Relaxed surfaces of YHF2 (Fm-3m)

Miller indices refer to the conventional cell with roughly a = 5.4 Å. A slab's termination, or an adsorbate's site, needn't be the most stable one. Unless it was free, the lattice is the bulk crystal's, which may come from another functional.

A (331) slab (18 F, 9 H and 9 Y atoms), relaxed in r2SCAN with the first 14 atoms held:
36
Lattice="3.8861 0 0 1.9431 8.4696 0 0 0 26.3322" pbc="T T F"
H 3.886 3.566 11.117
F 1.943 2.229 11.432
Y 3.886 0.892 11.748
F 3.886 8.024 12.063
H 1.943 6.687 12.378
F 3.886 5.349 12.693
Y 1.943 4.012 13.008
F 3.886 2.675 13.324
H 1.943 1.337 13.639
F 0 0 13.954
Y 3.886 7.132 14.269
F 1.943 5.795 14.585
H 3.886 4.458 14.9
F 1.943 3.12 15.215
F 3.886 7.873 6.741
F 1.943 1.721 7.78
Y 1.943 8.225 7.908
H 1.943 6.194 8.39
F 3.886 4.104 8.661
H 3.886 7.867 9.083
Y 1.943 3.175 9.324
F 3.886 1.568 9.538
F 1.943 7.674 10.273
F 1.943 5.015 10.622
Y 3.886 6.287 10.578
F 1.943 0.336 15.724
Y 3.886 1.843 15.879
F 3.886 6.394 16.357
Y 1.943 4.752 16.947
F 3.886 3.67 17.166
H 1.943 2.231 17.329
F 3.886 0.34 17.393
H 1.943 6.566 17.794
Y 3.886 7.61 18.408
H 3.886 5.531 18.662
F 1.943 7.869 19.665

A (110) slab (14 F, 7 H and 7 Y atoms), relaxed in r2SCAN with the first 12 atoms held:
28
Lattice="3.8861 0 0 0 5.4958 0 0 0 26.9584" pbc="T T F"
Y 0 0 11.536
F 1.943 1.374 11.536
H 0 2.748 11.536
F 1.943 4.122 11.536
H 1.943 0 13.479
F 0 1.374 13.479
Y 1.943 2.748 13.479
F 0 4.122 13.479
Y 0 0 15.422
F 1.943 1.374 15.422
H 0 2.748 15.422
F 1.943 4.122 15.422
F 1.943 1.25 7.329
F 1.943 4.246 7.329
Y 0 0 7.852
H 0 2.748 7.88
H 1.943 0 9.309
Y 1.943 2.748 9.303
F 0 1.326 9.638
F 0 4.169 9.638
F 0 1.326 17.32
F 0 4.169 17.32
H 1.943 0 17.649
Y 1.943 2.748 17.655
Y 0 0 19.106
H 0 2.748 19.078
F 1.943 1.25 19.63
F 1.943 4.246 19.63

A (311) slab (28 F, 14 H and 14 Y atoms), relaxed in r2SCAN with the first 22 atoms held:
56
Lattice="6.731 0 0 2.2437 7.4413 0 0 0 26.8993" pbc="T T F"
H 5.609 0.338 11.378
H 6.731 4.059 11.378
F 3.365 1.015 11.793
F 4.487 4.735 11.793
Y 1.122 1.691 12.207
Y 2.244 5.412 12.207
F 5.609 2.368 12.621
F 6.731 6.088 12.621
H 3.365 3.044 13.035
H 4.487 6.765 13.035
F 0 0 13.45
F 1.122 3.721 13.45
Y 4.487 0.676 13.864
Y 5.609 4.397 13.864
F 2.244 1.353 14.278
F 3.365 5.074 14.278
H 6.731 2.029 14.692
H 7.853 5.75 14.692
F 4.487 2.706 15.107
F 5.609 6.427 15.107
Y 2.244 3.382 15.521
Y 3.365 7.103 15.521
H 6.016 0.484 6.281
H 8.163 7.187 6.357
F 0.908 1.797 7.607
H 2.174 5.468 7.708
F 4.63 6.466 8.735
Y 1.707 3.514 8.795
Y 2.683 7.387 8.764
F 6.464 4.469 8.872
F 4.95 0.405 9.067
F 3.904 3.773 9.073
H 2.714 1.643 9.425
F 6.891 1.993 10.046
F 8.327 5.659 10.084
Y 5.975 5.985 10.388
Y 4.582 2.252 10.477
F 3.475 7.144 10.875
F 2.262 3.384 10.991
F 5.265 0.418 16
F 6.281 4.208 16.039
H 2.431 1.318 16.521
F 2.283 5.458 16.729
F 3.733 3.556 17.183
Y 6.767 6.073 17.281
H 4.538 6.496 17.323
H 0.444 0.651 17.365
F 1.182 3.171 17.528
Y 5.697 2.363 17.602
F 4.269 0.623 18.306
F 5.64 4.564 18.526
Y 2.087 1.284 18.677
Y 3.387 5.027 18.86
F 8.078 5.766 19.007
H 6.801 1.791 19.298
F 4.139 6.838 19.821

A (210) slab (18 F, 9 H and 9 Y atoms), relaxed in r2SCAN with the first 16 atoms held:
36
Lattice="5.4958 0 0 -2.7479 6.1445 0 0 0 25.7456" pbc="T T F"
Y 0 4.916 10.722
H 2.748 4.916 10.722
F -1.374 3.072 11.337
F 1.374 3.072 11.337
Y 0 1.229 11.951
H 2.748 1.229 11.951
F -1.374 5.53 12.566
F 1.374 5.53 12.566
H 0 3.687 13.18
Y 2.748 3.687 13.18
F 1.374 1.843 13.794
F 4.122 1.843 13.794
H 0 0 14.409
Y 2.748 0 14.409
F -1.374 4.301 15.023
F 1.374 4.301 15.023
F 1.354 1.287 7.684
F 4.141 1.287 7.684
Y 2.748 6.04 8.699
F -1.517 4.046 8.812
F 1.517 4.046 8.812
H 0 5.781 8.867
Y 2.748 2.188 9.065
H 0 2.004 9.786
F 1.486 0.584 10.396
F 4.01 0.584 10.396
Y 0 2.486 15.308
H 2.748 2.393 15.802
F 1.299 0.652 16.276
F 4.196 0.652 16.276
Y 2.748 4.941 16.843
F -1.4 3.217 17.611
F 1.4 3.217 17.611
Y 2.748 1.473 17.717
H 0 5.497 17.804
H 0 0.22 18.473
